Relaxed structures: P63/mmc Re(0001) on Pnma LaFeO3(110)

8 cells of Re(0001) on 1 of LaFeO3(110), with [11-20] along [001]; the film is strained by +0.6% and +0.6% in the plane and −0.3% along its normal. The learned potential PET-MAD placed the film on the substrate, for up to three pairs of terminations. DFT then relaxed up to 6 Å on each side of the interface, with the rest of the substrate held and the rest of the film rigid, and the same atoms of each slab alone.

The interface (Fe16La16O48Re48), relaxed in r2SCAN+rVV10:
128
Lattice="5.5332 0 0 0 9.5853 0 0 0 44.8" pbc="T T F"
O 0.111 7.269 6.866
La 5.381 9.5 7.231
O 3.012 9.464 7.434
O 4.546 2.182 7.565
Fe 2.95 1.549 8.394
Fe 5.515 6.405 8.396
O 1.145 0.706 9.089
O 4.364 5.298 9.31
O 2.365 3.113 9.367
O 1.512 5.967 9.39
O 5.136 8.032 9.431
La 2.701 8.11 9.375
La 5.481 3.055 9.473
O 3.94 0.872 9.882
Fe 2.755 4.779 10.336
Fe 5.526 0.03 10.597
O 1.535 8.691 11.353
O 0.368 1.65 11.633
O 4.013 3.743 11.569
La 0 6.427 11.555
O 3.12 6.393 11.613
O 1.257 4.329 11.65
La 2.771 1.609 11.799
O 4.332 8.885 11.974
Fe 0 3.223 12.739
Fe 2.767 8.016 12.739
O 1.206 7.066 13.541
La 2.731 4.914 13.734
O 2.353 0.07 13.806
O 4.328 2.062 13.838
O 1.561 2.781 13.901
O 5.12 4.773 13.933
La 5.498 9.514 14.005
O 3.972 7.362 14.198
Fe 2.767 1.62 15
Fe 0 6.412 15
O 1.561 5.463 15.802
La 0.035 3.31 15.995
O 3.972 0.459 16.099
O 0.413 8.052 16.067
O 1.206 1.177 16.162
O 3.18 3.17 16.194
La 2.802 7.911 16.266
O 4.328 5.759 16.459
Fe 0 0.017 17.261
Fe 2.767 4.809 17.261
O 1.206 3.86 18.063
La 2.731 1.707 18.257
O 2.353 6.449 18.328
O 4.328 8.441 18.361
O 1.561 9.16 18.423
O 5.12 1.567 18.455
La 5.498 6.308 18.527
O 3.972 4.156 18.721
Fe 5.526 3.218 19.509
Fe 2.784 7.994 19.503
O 1.53 2.237 20.301
La 0.049 0.062 20.558
O 4.052 6.909 20.602
O 3.196 9.581 20.604
O 0.419 4.832 20.68
La 2.809 4.784 20.825
O 1.301 7.514 20.765
O 4.317 2.618 20.968
Fe 2.794 1.599 21.606
Fe 0.031 6.425 21.961
O 1.381 0.606 22.581
La 2.796 8.019 22.737
O 2.34 3.204 22.84
O 4.18 5.372 22.8
O 5.171 8.051 22.931
O 4.114 0.847 23.024
La 5.473 3.351 22.974
O 1.564 5.87 23.128
Fe 0.096 9.544 23.976
Fe 2.768 5.019 24.296
La 2.712 1.723 24.625
O 1.797 8.886 24.823
O 0.289 1.687 24.902
O 4.062 3.787 24.927
Re 1.552 8.649 26.728
Re 0.14 1.504 26.935
Re 4.26 3.885 26.921
Re 2.902 6.293 26.947
Re 1.483 3.921 27.039
Re 0.12 6.289 27.007
Re 4.321 8.635 27.032
Re 2.907 1.444 27.223
Re 1.472 0.643 29.128
Re 0.118 3.08 29.108
Re 2.91 3.121 29.141
Re 1.522 5.489 29.094
Re 4.28 5.479 29.083
Re 0.145 7.871 29.076
Re 2.877 7.877 29.075
Re 4.313 0.675 29.171
Re 0.139 1.495 31.412
Re 2.892 1.486 31.397
Re 1.514 3.884 31.404
Re 4.285 3.888 31.406
Re 0.131 6.276 31.396
Re 2.901 6.275 31.4
Re 1.524 8.662 31.417
Re 4.282 8.663 31.393
Re 1.516 0.695 33.556
Re 4.282 0.695 33.556
Re 0.132 3.091 33.556
Re 2.899 3.091 33.556
Re 1.516 5.488 33.556
Re 4.282 5.488 33.556
Re 0.132 7.884 33.556
Re 2.899 7.884 33.556
Re 0.13 1.492 35.812
Re 2.897 1.492 35.812
Re 1.513 3.888 35.812
Re 4.28 3.888 35.812
Re 0.13 6.285 35.812
Re 2.897 6.285 35.812
Re 1.513 8.681 35.812
Re 4.28 8.681 35.812
Re 1.513 0.695 37.917
Re 4.279 0.695 37.917
Re 0.129 3.091 37.917
Re 2.896 3.091 37.917
Re 1.513 5.487 37.917
Re 4.279 5.487 37.917
Re 0.129 7.884 37.917
Re 2.896 7.884 37.917

The strained slab of P63/mmc Re(0001) alone (Re48), relaxed in r2SCAN+rVV10:
48
Lattice="5.5332 0 0 0 9.5853 0 0 0 24" pbc="T T F"
Re 0.13 1.48 6.564
Re 2.897 1.48 6.564
Re 1.514 3.876 6.564
Re 4.28 3.876 6.564
Re 0.13 6.273 6.564
Re 2.897 6.273 6.564
Re 1.514 8.669 6.564
Re 4.28 8.669 6.564
Re 1.514 0.683 8.639
Re 4.28 0.683 8.639
Re 0.13 3.079 8.639
Re 2.897 3.079 8.639
Re 1.514 5.476 8.639
Re 4.28 5.476 8.639
Re 0.13 7.872 8.639
Re 2.897 7.872 8.639
Re 0.13 1.478 10.95
Re 2.897 1.478 10.95
Re 1.514 3.875 10.95
Re 4.28 3.875 10.95
Re 0.13 6.271 10.95
Re 2.897 6.271 10.95
Re 1.514 8.667 10.951
Re 4.28 8.667 10.951
Re 1.514 0.692 13.1
Re 4.28 0.692 13.1
Re 0.13 3.088 13.1
Re 2.897 3.088 13.1
Re 1.514 5.485 13.1
Re 4.28 5.485 13.1
Re 0.13 7.881 13.1
Re 2.897 7.881 13.1
Re 0.128 1.489 15.356
Re 2.895 1.489 15.356
Re 1.511 3.886 15.356
Re 4.278 3.886 15.356
Re 0.128 6.282 15.356
Re 2.895 6.282 15.356
Re 1.511 8.678 15.356
Re 4.278 8.678 15.356
Re 1.511 0.692 17.461
Re 4.277 0.692 17.461
Re 0.127 3.088 17.461
Re 2.894 3.088 17.461
Re 1.511 5.484 17.461
Re 4.277 5.484 17.461
Re 0.127 7.881 17.461
Re 2.894 7.881 17.461

The interface (Fe16La16O48Re48), relaxed in r2SCAN+rVV10:
128
Lattice="5.5332 0 0 0 9.5853 0 0 0 44.8" pbc="T T F"
O 0.411 5.012 7.042
La 2.684 4.854 7.146
O 3.779 2.692 7.19
O 3.648 6.922 7.244
Fe 5.276 6.367 8.097
Fe 2.76 1.721 8.305
O 1.377 0.604 8.706
La 2.789 8.087 9.121
La 5.369 3.13 9.17
O 2.19 3.289 9.231
O 1.572 6.026 9.245
O 5.236 7.93 9.249
O 4.27 5.21 9.273
O 4.043 0.959 9.47
Fe 0.058 0.035 10.221
Fe 2.694 4.833 10.358
O 1.525 8.719 11.151
O 0.394 1.682 11.302
La 0.035 6.523 11.307
O 3.94 3.666 11.42
O 1.192 4.404 11.522
O 3.139 6.413 11.481
La 2.799 1.53 11.597
O 4.295 8.959 11.687
Fe 0 3.223 12.534
Fe 2.767 8.016 12.534
O 1.206 7.066 13.336
La 2.731 4.914 13.53
O 2.353 0.07 13.601
O 4.328 2.062 13.634
O 1.561 2.781 13.696
O 5.12 4.773 13.728
La 5.498 9.514 13.8
O 3.972 7.362 13.993
Fe 2.767 1.62 14.795
Fe 0 6.412 14.795
O 1.561 5.463 15.597
La 0.035 3.31 15.791
O 3.972 0.459 15.895
O 0.413 8.052 15.863
O 1.206 1.177 15.957
O 3.18 3.17 15.989
La 2.802 7.911 16.061
O 4.328 5.759 16.255
Fe 0 0.017 17.057
Fe 2.767 4.809 17.057
O 1.206 3.86 17.858
La 2.731 1.707 18.052
O 2.353 6.449 18.124
O 4.328 8.441 18.156
O 1.561 9.16 18.218
O 5.12 1.567 18.251
La 5.498 6.308 18.322
O 3.972 4.156 18.516
Fe 0.003 3.189 19.309
Fe 2.768 8.015 19.332
O 1.566 2.271 20.159
La 0.036 0.125 20.376
O 0.385 4.839 20.369
O 3.946 6.804 20.397
O 1.169 7.58 20.438
La 2.791 4.687 20.554
O 3.177 9.542 20.579
O 4.346 2.52 20.78
Fe 5.513 6.423 21.463
Fe 2.808 1.611 21.701
O 1.232 0.711 22.448
O 2.42 3.316 22.594
O 1.579 5.997 22.584
O 5.042 7.963 22.692
La 2.66 8.228 22.686
La 0.045 3.002 22.789
O 4.384 5.128 22.757
O 4.097 1.002 23.166
Fe 2.698 4.834 23.765
Fe 5.398 0.155 24.145
La 5.518 6.502 24.444
O 1.051 4.278 24.695
O 1.288 8.641 24.71
O 3.021 6.484 24.758
Re 1.357 3.944 26.603
Re 1.404 8.766 26.714
Re 5.493 1.56 26.784
Re 2.869 6.374 26.78
Re 2.762 1.579 26.855
Re 4.138 3.93 26.905
Re 4.157 8.783 26.877
Re 0.075 6.339 27.08
Re 1.385 0.761 28.911
Re 4.162 0.774 28.949
Re 0.037 3.157 28.925
Re 2.777 3.15 28.929
Re 2.771 7.952 28.94
Re 1.453 5.5 28.981
Re 4.144 5.55 29.027
Re 0.029 7.999 28.991
Re 0.014 1.559 31.245
Re 2.781 1.558 31.244
Re 4.173 3.948 31.24
Re 0.028 6.359 31.247
Re 4.168 8.752 31.249
Re 1.396 3.949 31.265
Re 2.785 6.364 31.259
Re 1.412 8.759 31.255
Re 1.403 0.775 33.404
Re 4.169 0.775 33.404
Re 0.019 3.172 33.404
Re 2.786 3.172 33.404
Re 1.403 5.568 33.404
Re 4.169 5.568 33.404
Re 0.019 7.964 33.404
Re 2.786 7.964 33.404
Re 0.017 1.572 35.66
Re 2.784 1.572 35.66
Re 1.401 3.969 35.66
Re 4.167 3.969 35.66
Re 0.017 6.365 35.66
Re 2.784 6.365 35.66
Re 1.401 8.761 35.66
Re 4.167 8.761 35.66
Re 1.4 0.775 37.765
Re 4.166 0.775 37.765
Re 0.017 3.171 37.765
Re 2.783 3.171 37.765
Re 1.4 5.568 37.765
Re 4.166 5.568 37.765
Re 0.017 7.964 37.765
Re 2.783 7.964 37.765

The interface (Fe16La16O48Re48), relaxed in r2SCAN+rVV10:
128
Lattice="5.5332 0 0 0 9.5853 0 0 0 44.8" pbc="T T F"
O 5.28 5.759 6.843
La 3.232 5.107 7.118
O 3.81 2.837 7.486
O 2.243 7.226 7.515
Fe 0.537 6.747 8.118
Fe 2.809 1.771 8.551
O 1.465 0.585 8.932
O 4.01 5.284 9.303
O 5.322 7.963 9.345
La 5.392 3.29 9.537
O 1.212 5.619 9.491
La 2.943 8.129 9.486
O 4.105 0.93 9.648
O 2.202 3.074 9.727
Fe 0.158 0.1 10.353
Fe 2.646 4.795 10.512
O 1.522 8.723 11.349
O 0.378 1.683 11.536
La 0.009 6.508 11.495
O 4.024 3.74 11.616
O 3.086 6.439 11.603
La 2.825 1.569 11.796
O 1.228 4.409 11.817
O 4.291 8.919 11.865
Fe 0 3.223 12.751
Fe 2.767 8.016 12.751
O 1.206 7.066 13.553
La 2.731 4.914 13.747
O 2.353 0.07 13.819
O 4.328 2.062 13.851
O 1.561 2.781 13.913
O 5.12 4.773 13.945
La 5.498 9.514 14.017
O 3.972 7.362 14.211
Fe 2.767 1.62 15.012
Fe 0 6.412 15.012
O 1.561 5.463 15.814
La 0.035 3.31 16.008
O 3.972 0.459 16.112
O 0.413 8.052 16.08
O 1.206 1.177 16.174
O 3.18 3.17 16.207
La 2.802 7.911 16.278
O 4.328 5.759 16.472
Fe 0 0.017 17.274
Fe 2.767 4.809 17.274
O 1.206 3.86 18.076
La 2.731 1.707 18.269
O 2.353 6.449 18.341
O 4.328 8.441 18.373
O 1.561 9.16 18.436
O 5.12 1.567 18.468
La 5.498 6.308 18.54
O 3.972 4.156 18.733
Fe 0.002 3.189 19.517
Fe 2.78 8.016 19.542
O 1.536 2.263 20.432
O 0.412 4.837 20.546
La 0.053 0.115 20.607
O 3.977 6.832 20.569
O 1.223 7.562 20.712
La 2.798 4.671 20.804
O 3.196 9.541 20.805
O 4.303 2.541 21.001
Fe 5.516 6.391 21.66
Fe 2.826 1.562 21.984
O 1.264 0.648 22.695
O 4.316 5.23 22.717
La 0.043 3.035 22.936
O 1.525 5.812 22.893
O 5.076 7.952 22.93
La 2.7 8.091 22.866
O 2.412 3.261 22.964
O 4.163 0.984 23.361
Fe 2.943 4.686 24.099
Fe 5.476 0.071 24.283
La 0.03 6.406 24.623
O 4.631 4.016 24.921
O 3.128 6.43 24.919
O 1.377 8.551 24.881
Re 4.397 3.853 26.888
Re 2.984 6.273 26.936
Re 1.564 8.662 26.865
Re 0.208 1.461 26.961
Re 2.962 1.466 27.003
Re 1.605 3.813 27.017
Re 4.314 8.683 27.04
Re 0.229 6.246 27.235
Re 1.586 0.666 29.073
Re 4.356 0.681 29.1
Re 0.183 3.059 29.093
Re 2.978 3.057 29.082
Re 2.954 7.852 29.106
Re 1.617 5.434 29.168
Re 4.312 5.434 29.152
Re 0.215 7.905 29.151
Re 0.208 1.458 31.407
Re 2.966 1.46 31.406
Re 1.587 3.849 31.413
Re 4.36 3.849 31.409
Re 0.201 6.256 31.407
Re 2.973 6.266 31.419
Re 1.589 8.656 31.418
Re 4.347 8.65 31.405
Re 1.585 0.671 33.563
Re 4.351 0.671 33.563
Re 0.201 3.068 33.563
Re 2.968 3.068 33.563
Re 1.585 5.464 33.563
Re 4.351 5.464 33.563
Re 0.201 7.86 33.563
Re 2.968 7.86 33.563
Re 0.199 1.468 35.82
Re 2.966 1.468 35.82
Re 1.583 3.865 35.82
Re 4.349 3.865 35.82
Re 0.199 6.261 35.82
Re 2.966 6.261 35.82
Re 1.583 8.657 35.82
Re 4.349 8.657 35.82
Re 1.582 0.671 37.925
Re 4.348 0.671 37.925
Re 0.198 3.067 37.925
Re 2.965 3.067 37.925
Re 1.582 5.463 37.925
Re 4.348 5.463 37.925
Re 0.198 7.86 37.925
Re 2.965 7.86 37.925
